Relaxed structures: Sc3CuZn3Si2

In Sc3CuZn3Si2, one Si atom in 6 was replaced by Ga, In or Sn. All runs used one cell of 27 atoms, in which the atoms and the lattice relaxed.

Sc3CuZn3Si2 (P31m), relaxed in r2SCAN:
{"group": "P31m", "cell": {"a": 6.439, "c": 4.05}, "sites": [["Cu", "1a", 0, 0, 0.9997], ["Sc", "3c", 0, 0.4223, 0.0002], ["Si", "2b", "1/3", "2/3", 0.5002], ["Zn", "3c", 0, 0.7607, 0.4998]]}

Sc3CuZn3Si2 (P31m), relaxed in PBEsol:
{"group": "P31m", "cell": {"a": 6.393, "c": 4.016}, "sites": [["Cu", "1a", 0, 0, 0.0003], ["Sc", "3c", 0, 0.5781, 0.9998], ["Si", "2b", "1/3", "2/3", 0.4998], ["Zn", "3c", 0, 0.2394, 0.5002]]}

Sc3CuZn3Si2 (P31m), relaxed in HSE06:
{"group": "P31m", "cell": {"a": 6.48, "c": 4.064}, "sites": [["Cu", "1a", 0, 0, 0.9997], ["Sc", "3c", 0, 0.4248, 0.0002], ["Si", "2b", "1/3", "2/3", 0.5002], ["Zn", "3c", 0, 0.7602, 0.4998]]}

Ga substituting for Si in Sc3CuZn3Si2 (P31m), 1 in 6, relaxed in r2SCAN:
{"group": "R3", "cell": {"a": 11.191, "c": 12.141}, "sites": [["Cu", "9b", 0.0005, 0.3338, 0.6668], ["Ga", "3a", 0, 0, 0.5001], ["Sc", "9b", 0.0521, 0.8597, 0.9997], ["Sc", "9b", 0.0523, 0.8594, 0.3325], ["Sc", "9b", 0.0524, 0.859, 0.6676], ["Si", "3a", 0, 0, 0.1667], ["Si", "3a", 0, 0, 0.8331], ["Si", "9b", 0.0003, 0.6663, 0.8333], ["Zn", "9b", 0.1584, 0.4114, 0.167], ["Zn", "9b", 0.1594, 0.4135, 0.8334], ["Zn", "9b", 0.1596, 0.4127, 0.4998]]}

Ga substituting for Si in Sc3CuZn3Si2 (P31m), 1 in 6, relaxed in PBEsol:
{"group": "R3", "cell": {"a": 11.109, "c": 12.045}, "sites": [["Cu", "9b", 0.0005, 0.3338, 0.3334], ["Ga", "3a", 0, 0, 0.1668], ["Sc", "9b", 0.0523, 0.8599, 0.6663], ["Sc", "9b", 0.0527, 0.8594, 0.9991], ["Sc", "9b", 0.0528, 0.859, 0.3344], ["Si", "3a", 0, 0, 0.4997], ["Si", "3a", 0, 0, 0.8335], ["Si", "9b", 0.0003, 0.6663, 0.5], ["Zn", "9b", 0.1584, 0.4113, 0.8336], ["Zn", "9b", 0.1596, 0.4135, 0.5001], ["Zn", "9b", 0.1597, 0.4128, 0.1665]]}

Ga substituting for Si in Sc3CuZn3Si2 (P31m), 1 in 6, relaxed in HSE06:
{"group": "R3", "cell": {"a": 11.269, "c": 12.188}, "sites": [["Cu", "9b", 0.0005, 0.3339, 0.3334], ["Ga", "3a", 0, 0, 0.1667], ["Sc", "9b", 0.0504, 0.8589, 0.6663], ["Sc", "9b", 0.0506, 0.8585, 0.9989], ["Sc", "9b", 0.0507, 0.8581, 0.3346], ["Si", "3a", 0, 0, 0.4999], ["Si", "3a", 0, 0, 0.8332], ["Si", "9b", 0.0003, 0.6663, 0.5], ["Zn", "9b", 0.159, 0.4119, 0.8337], ["Zn", "9b", 0.1596, 0.4137, 0.5], ["Zn", "9b", 0.1599, 0.4128, 0.1665]]}

In substituting for Si in Sc3CuZn3Si2 (P31m), 1 in 6, relaxed in r2SCAN:
{"group": "R3", "cell": {"a": 11.252, "c": 12.236}, "sites": [["Cu", "9b", 0.0018, 0.3346, 0.6666], ["In", "3a", 0, 0, 0.5003], ["Sc", "9b", 0.0518, 0.8599, 0.9994], ["Sc", "9b", 0.0537, 0.8568, 0.6722], ["Sc", "9b", 0.0539, 0.8576, 0.3284], ["Si", "3a", 0, 0, 0.1663], ["Si", "3a", 0, 0, 0.8338], ["Si", "9b", 0.0013, 0.6668, 0.1668], ["Zn", "9b", 0.153, 0.4027, 0.1664], ["Zn", "9b", 0.1591, 0.4123, 0.4999], ["Zn", "9b", 0.1608, 0.4136, 0.8334]]}

In substituting for Si in Sc3CuZn3Si2 (P31m), 1 in 6, relaxed in PBEsol:
{"group": "R3", "cell": {"a": 11.168, "c": 12.137}, "sites": [["Cu", "9b", 0.0019, 0.3346, 0.6666], ["In", "3a", 0, 0, 0.5003], ["Sc", "9b", 0.052, 0.86, 0.9995], ["Sc", "9b", 0.054, 0.8568, 0.6722], ["Sc", "9b", 0.0543, 0.8575, 0.3284], ["Si", "3a", 0, 0, 0.1666], ["Si", "3a", 0, 0, 0.8336], ["Si", "9b", 0.0001, 0.6681, 0.5001], ["Zn", "9b", 0.1531, 0.4026, 0.1664], ["Zn", "9b", 0.1592, 0.4125, 0.4998], ["Zn", "9b", 0.1611, 0.4135, 0.8335]]}

In substituting for Si in Sc3CuZn3Si2 (P31m), 1 in 6, relaxed in HSE06:
{"group": "R3", "cell": {"a": 11.329, "c": 12.279}, "sites": [["Cu", "9b", 0.0016, 0.3346, 0.6666], ["In", "3a", 0, 0, 0.5003], ["Sc", "9b", 0.0501, 0.8591, 0.9994], ["Sc", "9b", 0.0517, 0.8559, 0.6722], ["Sc", "9b", 0.0518, 0.8565, 0.3283], ["Si", "3a", 0, 0, 0.1662], ["Si", "3a", 0, 0, 0.8339], ["Si", "9b", 0.001, 0.6668, 0.1668], ["Zn", "9b", 0.1541, 0.4037, 0.1666], ["Zn", "9b", 0.1594, 0.4123, 0.4999], ["Zn", "9b", 0.1608, 0.4138, 0.8333]]}

Sn substituting for Si in Sc3CuZn3Si2 (P31m), 1 in 6, relaxed in r2SCAN:
{"group": "R3", "cell": {"a": 11.243, "c": 12.255}, "sites": [["Cu", "9b", 0.0018, 0.3347, 0.3333], ["Sc", "9b", 0.0513, 0.8595, 0.6662], ["Sc", "9b", 0.0535, 0.8564, 0.3387], ["Sc", "9b", 0.0536, 0.8568, 0.9951], ["Si", "3a", 0, 0, 0.5005], ["Si", "3a", 0, 0, 0.833], ["Si", "9b", 0.0007, 0.6681, 0.1668], ["Sn", "3a", 0, 0, 0.1668], ["Zn", "9b", 0.1521, 0.4006, 0.8328], ["Zn", "9b", 0.1592, 0.4131, 0.1666], ["Zn", "9b", 0.1615, 0.4133, 0.5003]]}

Sn substituting for Si in Sc3CuZn3Si2 (P31m), 1 in 6, relaxed in PBEsol:
{"group": "R3", "cell": {"a": 11.161, "c": 12.152}, "sites": [["Cu", "9b", 0.0019, 0.3347, 0.6666], ["Sc", "9b", 0.0515, 0.8596, 0.9996], ["Sc", "9b", 0.0537, 0.8565, 0.672], ["Sc", "9b", 0.0539, 0.8569, 0.3285], ["Si", "3a", 0, 0, 0.1664], ["Si", "3a", 0, 0, 0.8338], ["Si", "9b", 0.0008, 0.6658, 0.1668], ["Sn", "3a", 0, 0, 0.5001], ["Zn", "9b", 0.1522, 0.4007, 0.1662], ["Zn", "9b", 0.1592, 0.4131, 0.4999], ["Zn", "9b", 0.1617, 0.4132, 0.8337]]}

Sn substituting for Si in Sc3CuZn3Si2 (P31m), 1 in 6, relaxed in HSE06:
{"group": "R3", "cell": {"a": 11.313, "c": 12.303}, "sites": [["Cu", "9b", 0.0016, 0.3346, 0.6666], ["Sc", "9b", 0.0495, 0.8586, 0.9996], ["Sc", "9b", 0.0514, 0.8557, 0.3285], ["Sc", "9b", 0.0515, 0.8554, 0.672], ["Si", "3a", 0, 0, 0.1662], ["Si", "3a", 0, 0, 0.8339], ["Si", "9b", 0.0004, 0.666, 0.1668], ["Sn", "3a", 0, 0, 0.5001], ["Zn", "9b", 0.1531, 0.4015, 0.1662], ["Zn", "9b", 0.1595, 0.413, 0.5], ["Zn", "9b", 0.1615, 0.4135, 0.8336]]}
